Relaxed structures from a DFT study of Si substituting for Ru at the Σ3 (112)[1-10] symmetric tilt grain boundary in CsCl-type RuAl

They can include metastable forms and reference structures, such as a clean host or a free molecule. Learned potentials proposed many of the starting structures, and made any amorphous part.

A periodic cell (Al88Ru87Si), relaxed in r2SCAN with the first 24 atoms held:
176
Lattice="8.4373 5.1668 0 -8.4373 5.1668 0 0 0 27.0687" pbc="T T T"
Al 1.055 0.953 0
Ru -3.164 3.517 0
Ru 1.055 3.517 0
Ru 5.273 3.517 0
Al -3.164 6.119 0
Al 1.055 6.119 0
Al 5.273 6.119 0
Ru 1.055 8.684 0
Ru -5.273 5.135 1.256
Ru -1.054 5.135 1.256
Ru 3.164 5.135 1.256
Ru 7.382 5.135 1.256
Al -1.054 2.572 1.362
Al 3.164 2.572 1.362
Al -1.055 7.739 1.362
Al 3.164 7.739 1.362
Al -1.054 2.572 25.707
Al 3.164 2.572 25.707
Al -1.055 7.739 25.707
Al 3.164 7.739 25.707
Ru -5.273 5.135 25.813
Ru -1.054 5.135 25.813
Ru 3.164 5.135 25.813
Ru 7.382 5.135 25.813
Ru 1.053 1.686 2.457
Al -3.165 4.277 2.52
Al 1.053 4.274 2.516
Al 5.272 4.276 2.521
Ru -3.165 6.854 2.457
Ru 1.052 6.853 2.457
Ru 5.271 6.852 2.454
Al 1.052 9.441 2.515
Al -1.06 0.885 3.744
Ru -5.277 3.466 3.735
Ru -1.055 3.464 3.738
Ru 3.162 3.464 3.737
Al -5.274 6.054 3.748
Al -1.058 6.053 3.748
Al 3.164 6.052 3.745
Ru -1.055 8.63 3.738
Al -3.166 2.582 4.907
Al 1.056 2.589 4.925
Ru -7.386 5.179 4.927
Ru -3.165 5.182 4.939
Ru 1.056 5.178 4.927
Ru 5.273 5.175 4.937
Al -3.165 7.756 4.926
Al 1.053 7.755 4.925
Ru -1.054 1.761 6.164
Al -5.284 4.347 6.167
Al -1.045 4.349 6.169
Al 3.165 4.343 6.173
Ru -5.271 6.927 6.174
Ru -1.057 6.929 6.172
Ru 3.164 6.926 6.166
Al -1.056 9.51 6.174
Ru -3.164 3.462 7.333
Al 1.053 0.872 7.358
Ru 1.059 3.458 7.372
Ru 5.274 3.454 7.38
Al 1.056 6.039 7.359
Al 5.274 6.04 7.369
Al -3.162 6.051 7.391
Ru 1.051 8.624 7.371
Al -1.079 2.643 8.601
Al 3.179 2.629 8.622
Ru -5.275 5.211 8.607
Ru -1.052 5.209 8.61
Ru 3.167 5.207 8.605
Ru 7.381 5.207 8.606
Al -1.067 7.794 8.621
Al 3.19 7.81 8.601
Al -3.164 4.303 9.712
Ru 1.012 1.79 9.773
Al 5.275 4.322 9.795
Al 1.054 4.361 9.8
Ru 5.275 6.929 9.805
Ru 1.1 6.958 9.774
Al 1.059 9.527 9.799
Ru -3.163 6.863 9.927
Al -1.053 0.947 11.015
Al 3.167 6.114 11.014
Al -5.382 6.151 10.953
Al -0.942 6.152 10.953
Ru 3.155 3.526 11.077
Ru -5.212 3.584 11.117
Ru -1.114 3.586 11.116
Ru -1.043 8.693 11.078
Al -3.162 2.577 12.2
Al 1.029 2.66 12.16
Al 1.082 7.828 12.16
Al -3.164 7.928 12.207
Ru -7.375 5.262 12.288
Si -3.162 5.304 12.28
Ru 1.05 5.262 12.287
Ru 5.274 5.252 12.274
Ru -1.057 1.659 13.531
Al 3.155 4.227 13.534
Ru -5.231 6.801 13.47
Ru -1.097 6.799 13.469
Ru 3.166 6.828 13.531
Al -1.045 9.392 13.534
Al -5.316 4.197 13.597
Al -1.01 4.195 13.596
Ru -3.163 5.147 14.705
Ru -7.392 5.152 14.818
Ru 1.063 5.151 14.817
Ru 5.273 5.157 14.798
Al 1.078 2.537 14.879
Al -3.163 2.562 14.912
Al -3.164 7.713 14.909
Al 1.033 7.703 14.879
Al -1.06 0.862 16.046
Ru -5.294 3.438 16.002
Ru -1.033 3.437 16.002
Ru 3.168 3.448 15.983
Al -5.257 6.018 16.015
Al -1.069 6.019 16.015
Al 3.169 6.029 16.045
Ru -1.058 8.615 15.982
Al -3.163 4.264 17.228
Ru 1.067 1.675 17.263
Al 1.06 4.253 17.289
Al 5.275 4.255 17.276
Ru -3.164 6.842 17.264
Ru 1.042 6.841 17.263
Ru 5.273 6.849 17.279
Al 1.051 9.419 17.289
Al -1.058 7.732 18.45
Al -1.048 2.564 18.454
Al 3.166 2.565 18.45
Ru -5.268 5.143 18.457
Ru -1.06 5.143 18.457
Ru 3.165 5.143 18.462
Ru 7.382 5.142 18.462
Al 3.156 7.731 18.454
Al 1.056 0.818 19.698
Ru -3.165 3.409 19.684
Ru 1.054 3.401 19.703
Ru 5.272 3.405 19.697
Al -3.165 5.989 19.7
Al 1.053 5.985 19.698
Al 5.273 5.986 19.707
Ru 1.052 8.568 19.703
Ru -1.055 1.715 20.896
Al -5.274 4.3 20.893
Al -1.059 4.299 20.893
Al 3.164 4.3 20.895
Ru -5.275 6.881 20.898
Ru -1.055 6.881 20.897
Ru 3.163 6.882 20.897
Al -1.058 9.467 20.895
Al -3.165 2.554 22.139
Al 1.053 2.55 22.148
Ru -7.385 5.142 22.135
Ru -3.166 5.143 22.134
Ru 1.052 5.141 22.134
Ru 5.271 5.142 22.137
Al -3.166 7.72 22.144
Al 1.054 7.717 22.148
Al -1.058 0.861 23.322
Ru -5.274 3.44 23.329
Ru -1.057 3.439 23.328
Ru 3.162 3.439 23.329
Al -5.277 6.028 23.322
Al -1.057 6.028 23.322
Al 3.161 6.029 23.322
Ru -1.056 8.605 23.328
Ru 1.052 1.669 24.613
Al -3.164 4.259 24.55
Al 1.054 4.258 24.55
Al 5.272 4.258 24.552
Ru -3.166 6.837 24.612
Ru 1.052 6.837 24.613
Ru 5.271 6.838 24.611
Al 1.053 9.425 24.55

A periodic cell (Al88Ru87Si), relaxed in r2SCAN with the first 24 atoms held:
176
Lattice="8.4373 5.1668 0 -8.4373 5.1668 0 0 0 27.0687" pbc="T T T"
Al 1.055 0.953 0
Ru -3.164 3.517 0
Ru 1.055 3.517 0
Ru 5.273 3.517 0
Al -3.164 6.119 0
Al 1.055 6.119 0
Al 5.273 6.119 0
Ru 1.055 8.684 0
Ru -5.273 5.135 1.256
Ru -1.054 5.135 1.256
Ru 3.164 5.135 1.256
Ru 7.382 5.135 1.256
Al -1.054 2.572 1.362
Al 3.164 2.572 1.362
Al -1.055 7.739 1.362
Al 3.164 7.739 1.362
Al -1.054 2.572 25.707
Al 3.164 2.572 25.707
Al -1.055 7.739 25.707
Al 3.164 7.739 25.707
Ru -5.273 5.135 25.813
Ru -1.054 5.135 25.813
Ru 3.164 5.135 25.813
Ru 7.382 5.135 25.813
Ru 1.053 1.679 2.454
Al -3.166 4.267 2.514
Al 1.054 4.268 2.514
Al 5.271 4.267 2.516
Ru -3.166 6.846 2.455
Ru 1.053 6.846 2.454
Ru 5.271 6.845 2.455
Al 1.053 9.434 2.515
Al -1.057 0.875 3.744
Ru -5.274 3.453 3.736
Ru -1.058 3.451 3.729
Ru 3.161 3.452 3.736
Al -5.278 6.042 3.741
Al -1.056 6.042 3.742
Al 3.163 6.041 3.742
Ru -1.056 8.62 3.737
Al -3.162 2.57 4.918
Al 1.048 2.571 4.918
Ru -7.384 5.161 4.928
Ru -3.168 5.163 4.923
Ru 1.056 5.162 4.925
Ru 5.273 5.162 4.928
Al -3.168 7.739 4.919
Al 1.054 7.737 4.919
Al -1.055 4.312 6.14
Ru -1.056 1.729 6.17
Al -5.275 4.323 6.167
Al 3.164 4.324 6.166
Ru -5.28 6.906 6.162
Ru -1.057 6.904 6.162
Ru 3.168 6.906 6.162
Al -1.056 9.488 6.171
Al 1.049 0.847 7.367
Ru -3.161 3.433 7.361
Ru 1.052 3.433 7.361
Ru 5.273 3.435 7.364
Al -3.174 6.02 7.352
Al 1.062 6.02 7.352
Al 5.278 6.014 7.366
Ru 1.055 8.603 7.363
Ru -1.056 5.159 8.545
Al -1.054 2.579 8.609
Al 3.157 2.602 8.605
Ru -5.273 5.179 8.596
Ru 3.163 5.178 8.596
Ru 7.382 5.152 8.619
Al -1.053 7.757 8.607
Al 3.172 7.77 8.605
Ru 1.053 1.715 9.798
Al -3.142 4.309 9.779
Al 1.034 4.309 9.778
Al 5.275 4.297 9.795
Ru -3.166 6.897 9.785
Ru 1.058 6.896 9.785
Ru 5.277 6.883 9.797
Al 1.055 9.463 9.794
Al -1.052 6.017 10.896
Al -1.053 0.867 11.025
Ru -5.222 3.528 11.05
Ru 3.114 3.528 11.049
Al -5.266 6.089 11.02
Al 3.161 6.089 11.019
Ru -1.054 3.477 11.069
Ru -1.054 8.567 11.161
Al -3.276 7.803 12.121
Al 1.167 7.802 12.12
Al -3.159 2.597 12.176
Al 1.051 2.595 12.176
Ru -7.363 5.189 12.269
Ru 5.257 5.19 12.268
Ru -3.09 5.254 12.27
Ru 0.986 5.251 12.268
Ru -1.055 1.645 13.534
Al -1.053 4.107 13.533
Al -5.217 4.279 13.533
Al 3.111 4.279 13.533
Si -1.052 6.706 13.529
Ru -5.272 6.87 13.534
Ru 3.162 6.87 13.534
Al -1.055 9.465 13.535
Ru -7.365 5.198 14.799
Ru 5.256 5.197 14.8
Ru -3.091 5.262 14.794
Ru 0.981 5.264 14.792
Al -3.159 2.604 14.89
Al 1.05 2.606 14.89
Al -3.273 7.811 14.946
Al 1.165 7.812 14.946
Ru -1.054 8.578 15.913
Al -1.054 0.875 16.045
Ru -5.223 3.533 16.015
Ru -1.055 3.484 15.997
Ru 3.114 3.533 16.016
Al -5.266 6.095 16.049
Al 3.159 6.095 16.048
Al -1.054 6.025 16.17
Ru 1.053 1.722 17.269
Al -3.143 4.316 17.287
Al 1.034 4.317 17.286
Al 5.274 4.304 17.273
Ru -3.166 6.904 17.282
Ru 1.057 6.903 17.282
Ru 5.275 6.889 17.27
Al 1.057 9.471 17.274
Ru 7.383 5.159 18.45
Al -1.055 2.585 18.458
Al 3.155 2.608 18.463
Ru -5.271 5.185 18.471
Ru -1.055 5.165 18.521
Ru 3.163 5.184 18.47
Al -1.055 7.763 18.461
Al 3.171 7.776 18.463
Al 1.05 0.851 19.701
Ru -3.162 3.438 19.707
Ru 1.05 3.438 19.705
Ru 5.271 3.44 19.703
Al -3.173 6.024 19.717
Al 1.063 6.025 19.715
Al 5.278 6.018 19.701
Ru 1.053 8.607 19.704
Ru -1.055 1.734 20.898
Al -5.276 4.327 20.901
Al -1.057 4.316 20.928
Al 3.162 4.327 20.901
Ru -5.279 6.909 20.906
Ru -1.056 6.908 20.906
Ru 3.169 6.91 20.906
Al -1.057 9.492 20.897
Al -3.161 2.573 22.15
Al 1.05 2.573 22.15
Ru -7.385 5.164 22.14
Ru -3.17 5.165 22.146
Ru 1.055 5.165 22.143
Ru 5.272 5.163 22.14
Al -3.167 7.741 22.149
Al 1.056 7.74 22.15
Al -1.058 0.876 23.324
Ru -5.273 3.455 23.333
Ru -1.056 3.452 23.34
Ru 3.162 3.454 23.333
Al -5.279 6.044 23.327
Al -1.058 6.043 23.326
Al 3.162 6.043 23.327
Ru -1.056 8.621 23.332
Ru 1.052 1.68 24.616
Al -3.166 4.268 24.555
Al 1.054 4.268 24.554
Al 5.272 4.268 24.552
Ru -3.166 6.846 24.614
Ru 1.052 6.846 24.615
Ru 5.271 6.846 24.614
Al 1.054 9.435 24.553

A periodic cell (Al88Ru87Si), relaxed in r2SCAN with the first 24 atoms held:
176
Lattice="8.4373 5.1668 0 -8.4373 5.1668 0 0 0 27.0687" pbc="T T T"
Al 1.055 0.953 0
Ru -3.164 3.517 0
Ru 1.055 3.517 0
Ru 5.273 3.517 0
Al -3.164 6.119 0
Al 1.055 6.119 0
Al 5.273 6.119 0
Ru 1.055 8.684 0
Ru -5.273 5.135 1.256
Ru -1.054 5.135 1.256
Ru 3.164 5.135 1.256
Ru 7.382 5.135 1.256
Al -1.054 2.572 1.362
Al 3.164 2.572 1.362
Al -1.055 7.739 1.362
Al 3.164 7.739 1.362
Al -1.054 2.572 25.707
Al 3.164 2.572 25.707
Al -1.055 7.739 25.707
Al 3.164 7.739 25.707
Ru -5.273 5.135 25.813
Ru -1.054 5.135 25.813
Ru 3.164 5.135 25.813
Ru 7.382 5.135 25.813
Ru 1.052 1.67 2.456
Al -3.162 4.258 2.515
Al 1.05 4.258 2.514
Al 5.272 4.259 2.518
Ru -3.169 6.839 2.455
Ru 1.055 6.839 2.455
Ru 5.273 6.837 2.455
Al 1.053 9.426 2.518
Ru -5.273 3.442 3.737
Ru -1.055 3.433 3.742
Ru 3.16 3.442 3.737
Al -5.279 6.03 3.745
Al -1.058 6.021 3.726
Al 3.166 6.031 3.744
Ru -1.056 8.608 3.743
Al -1.057 0.863 3.751
Al -3.161 2.552 4.921
Al 1.05 2.551 4.922
Ru -7.386 5.144 4.933
Ru -3.167 5.144 4.925
Ru 1.056 5.144 4.924
Ru 5.275 5.144 4.934
Al -3.174 7.723 4.92
Al 1.063 7.723 4.92
Ru -1.054 6.881 6.129
Ru -1.055 1.71 6.18
Al -5.272 4.301 6.171
Al -1.054 4.3 6.169
Al 3.163 4.301 6.171
Ru -5.279 6.881 6.166
Ru 3.171 6.881 6.166
Al -1.054 9.47 6.192
Al -3.145 5.998 7.347
Al 1.037 5.998 7.346
Al 1.052 0.817 7.373
Ru -3.158 3.408 7.361
Ru 1.051 3.408 7.361
Ru 5.271 3.409 7.373
Al 5.279 5.984 7.375
Ru 1.058 8.575 7.375
Al -1.054 7.705 8.524
Al -1.053 2.57 8.617
Al 3.155 2.587 8.607
Ru -5.232 5.173 8.592
Ru -1.054 5.16 8.608
Ru 3.124 5.173 8.592
Al 3.177 7.754 8.607
Ru 7.384 5.093 8.698
Al 5.169 4.283 9.731
Al 1.162 9.45 9.732
Ru 1.053 1.676 9.799
Al -3.157 4.259 9.781
Al 1.05 4.259 9.782
Ru 5.277 6.842 9.8
Ru -3.143 6.877 9.807
Ru 1.037 6.878 9.805
Al -1.053 1.027 11.026
Al -5.302 6.005 11.039
Al -1.052 5.998 11.017
Al 3.195 6.004 11.039
Ru -5.26 3.436 11.074
Ru 3.154 3.436 11.075
Ru -1.054 3.499 11.089
Si -1.055 8.746 11.184
Al -3.154 2.517 12.183
Al 1.046 2.518 12.182
Ru -7.532 5.031 12.188
Ru 5.426 5.028 12.189
Al -3.283 7.641 12.21
Al 1.173 7.643 12.207
Ru -3.157 5.151 12.258
Ru 1.05 5.153 12.258
Ru -1.056 6.987 13.437
Ru -1.055 1.71 13.547
Al -5.307 4.227 13.514
Al 3.197 4.227 13.515
Al -1.054 4.309 13.559
Ru -5.335 6.806 13.552
Ru 3.223 6.806 13.552
Al -1.052 9.529 13.751
Ru -7.356 5.269 14.827
Ru -3.183 5.266 14.785
Ru 1.071 5.268 14.786
Ru 5.246 5.268 14.826
Al -3.148 2.667 14.897
Al 1.04 2.668 14.897
Al -3.179 7.836 14.901
Al 1.069 7.838 14.899
Ru -5.256 3.529 15.99
Ru -1.054 3.539 15.995
Ru 3.148 3.53 15.991
Al -1.056 6.101 16.007
Ru -1.055 8.661 16.047
Al -1.054 0.934 16.058
Al -5.269 6.113 16.085
Al 3.16 6.112 16.085
Ru 1.047 1.763 17.281
Al -3.162 4.34 17.276
Al 1.054 4.341 17.277
Al 5.264 4.343 17.268
Ru -3.156 6.924 17.274
Ru 1.046 6.924 17.273
Ru 5.28 6.928 17.281
Al 1.066 9.51 17.268
Al -1.056 2.637 18.464
Al 3.164 2.63 18.455
Ru -5.27 5.204 18.478
Ru -1.054 5.213 18.461
Ru 3.162 5.204 18.477
Ru 7.383 5.206 18.468
Al -1.056 7.793 18.486
Al 3.162 7.796 18.454
Al 1.054 0.876 19.707
Ru -3.168 3.462 19.703
Ru 1.054 3.462 19.703
Ru 5.268 3.463 19.701
Al -3.162 6.044 19.709
Al 1.053 6.044 19.709
Al 5.274 6.043 19.707
Ru 1.057 8.629 19.701
Ru -1.055 1.76 20.902
Al -5.275 4.344 20.907
Al -1.057 4.345 20.898
Al 3.161 4.344 20.906
Ru -5.274 6.927 20.901
Ru -1.054 6.924 20.91
Ru 3.164 6.927 20.901
Al -1.057 9.509 20.902
Al -3.164 2.587 22.149
Al 1.055 2.587 22.149
Ru -7.386 5.178 22.139
Ru -3.165 5.178 22.141
Ru 1.052 5.178 22.142
Ru 5.271 5.178 22.14
Al -3.165 7.754 22.147
Al 1.056 7.755 22.148
Al -1.058 0.886 23.325
Ru -5.274 3.464 23.335
Ru -1.055 3.464 23.332
Ru 3.164 3.464 23.334
Al -5.276 6.053 23.324
Al -1.058 6.051 23.329
Al 3.162 6.053 23.324
Ru -1.055 8.63 23.334
Ru 1.053 1.685 24.615
Al -3.164 4.275 24.553
Al 1.054 4.274 24.553
Al 5.273 4.275 24.553
Ru -3.166 6.853 24.615
Ru 1.054 6.852 24.614
Ru 5.272 6.852 24.615
Al 1.054 9.441 24.552

A slab (Al88Ru87Si, net moment 5.4 μB), relaxed in r2SCAN with the first 24 atoms held:
176
Lattice="8.4373 5.1668 0 -8.4373 5.1668 0 0 0 38.54" pbc="T T F"
Al -1.054 2.571 17.3
Al 3.165 2.571 17.3
Al -1.054 7.738 17.3
Al 3.165 7.738 17.3
Ru -5.272 5.135 17.399
Ru -1.054 5.135 17.399
Ru 3.165 5.136 17.399
Ru 7.383 5.135 17.399
Al 1.055 0.956 18.665
Ru -3.163 3.521 18.657
Ru 1.055 3.522 18.657
Ru 5.274 3.521 18.657
Al -3.163 6.123 18.665
Al 1.055 6.123 18.665
Al 5.274 6.123 18.665
Ru 1.055 8.688 18.657
Ru -5.272 5.139 19.915
Ru -1.054 5.139 19.915
Ru 3.165 5.139 19.915
Ru 7.383 5.139 19.915
Al -1.054 2.576 20.02
Al 3.165 2.576 20.02
Al -1.054 7.743 20.02
Al 3.165 7.743 20.02
Al 1.01 2.394 6.475
Ru -3.162 5.277 6.451
Al 1.098 7.56 6.475
Al -3.164 2.796 6.585
Ru -7.403 5.02 6.578
Ru 1.081 5.019 6.577
Al -3.164 7.822 6.594
Ru -5.322 3.516 7.538
Ru -1.007 3.515 7.538
Ru 3.086 3.496 7.544
Ru -0.977 8.664 7.545
Al -1.078 0.933 7.662
Al -5.228 6.079 7.659
Al -1.095 6.079 7.659
Al 3.19 6.101 7.664
Al 5.274 4.336 8.793
Al -3.163 4.365 8.841
Ru 5.274 6.922 8.822
Ru 1.06 1.683 8.863
Ru 1.052 6.85 8.863
Ru -3.162 6.942 8.902
Al 1.043 4.271 8.954
Al 1.067 9.438 8.955
Al -1.041 2.605 10.024
Al 3.152 2.611 10.036
Ru 3.186 5.179 10.041
Ru 7.36 5.181 10.042
Al -1.039 7.778 10.036
Al 3.153 7.771 10.025
Ru -5.266 5.181 10.079
Ru -1.061 5.181 10.08
Al 1.042 0.842 11.295
Ru -3.164 3.447 11.269
Ru 1.052 3.42 11.307
Ru 5.274 3.453 11.259
Al -3.163 6.032 11.307
Al 1.069 6.008 11.295
Al 5.274 6.029 11.286
Ru 1.057 8.588 11.306
Ru -1.06 1.732 12.48
Al -5.269 4.312 12.501
Al -1.059 4.313 12.502
Al 3.169 4.319 12.483
Ru -5.279 6.897 12.482
Ru -1.048 6.897 12.483
Ru 3.17 6.899 12.481
Al -1.06 9.486 12.484
Al -3.164 2.574 13.726
Al 1.05 2.563 13.744
Ru -7.386 5.155 13.729
Ru -3.165 5.161 13.728
Ru 1.057 5.154 13.729
Ru 5.273 5.16 13.726
Al -3.163 7.739 13.719
Al 1.059 7.73 13.744
Al -1.057 0.874 14.909
Ru -5.274 3.448 14.926
Ru -1.054 3.449 14.926
Ru 3.166 3.449 14.917
Al -5.276 6.039 14.91
Al -1.055 6.04 14.909
Al 3.163 6.04 14.909
Ru -1.056 8.617 14.917
Al -3.165 4.267 16.14
Al 1.057 4.267 16.141
Al 5.273 4.265 16.14
Al 1.052 9.434 16.141
Ru 1.054 1.68 16.207
Ru -3.165 6.844 16.199
Ru 1.053 6.847 16.207
Ru 5.272 6.846 16.204
Ru 1.054 1.69 21.119
Ru -3.164 6.856 21.118
Ru 1.054 6.856 21.119
Ru 5.272 6.856 21.118
Al -3.164 4.276 21.175
Al 1.055 4.277 21.178
Al 5.273 4.277 21.177
Al 1.054 9.444 21.177
Al -1.057 0.878 22.401
Ru -5.273 3.457 22.393
Ru -1.055 3.457 22.393
Ru 3.163 3.458 22.398
Al -5.276 6.045 22.4
Al -1.055 6.044 22.401
Al 3.164 6.043 22.401
Ru -1.054 8.625 22.397
Al -3.163 2.581 23.589
Al 1.053 2.585 23.591
Ru -7.385 5.173 23.596
Ru -3.165 5.17 23.589
Ru 1.056 5.173 23.596
Ru 5.273 5.17 23.597
Al -3.164 7.748 23.589
Al 1.057 7.751 23.592
Ru -1.055 1.735 24.827
Al -5.273 4.318 24.817
Al -1.055 4.318 24.816
Al 3.162 4.321 24.833
Ru -5.276 6.904 24.824
Ru -1.05 6.905 24.824
Ru 3.167 6.902 24.826
Al -1.052 9.488 24.832
Al 1.051 0.864 26.037
Ru -3.163 3.441 26.042
Ru 1.05 3.445 26.049
Ru 5.274 3.44 26.042
Al -3.163 6.024 26.015
Al 1.061 6.031 26.036
Al 5.274 6.022 26.035
Ru 1.06 8.612 26.049
Ru -5.271 5.168 27.239
Ru -1.054 5.168 27.238
Al -1.06 2.59 27.26
Al 3.153 2.593 27.252
Ru 3.161 5.171 27.273
Ru 7.389 5.172 27.271
Al -1.041 7.761 27.253
Al 3.172 7.756 27.258
Ru -3.163 6.909 28.438
Ru 1.042 1.74 28.474
Al -3.162 4.332 28.488
Al 1.048 4.338 28.514
Al 5.275 4.32 28.48
Ru 1.07 6.907 28.474
Ru 5.274 6.893 28.472
Al 1.065 9.505 28.513
Al -5.268 6.033 29.601
Al -1.057 6.033 29.602
Al -1.049 0.863 29.699
Ru -5.259 3.463 29.684
Ru -1.067 3.464 29.686
Ru 3.153 3.452 29.684
Al 3.161 6.028 29.7
Ru -1.041 8.621 29.683
Al -3.163 2.681 30.834
Al 1.036 2.685 30.89
Al -3.161 7.838 30.852
Al 1.076 7.852 30.891
Ru 5.274 5.184 30.977
Ru -7.31 5.277 31.021
Ru -3.165 5.324 30.98
Ru 0.982 5.276 31.022
Al 3.106 4.258 32.036
Ru -5.272 6.802 31.986
Ru -1.055 6.8 31.985
Al -0.997 9.422 32.038
Ru -1.063 1.668 32.125
Al -5.187 4.188 32.077
Al -1.142 4.188 32.08
Ru 3.177 6.836 32.125
Si 5.276 6.535 32.983
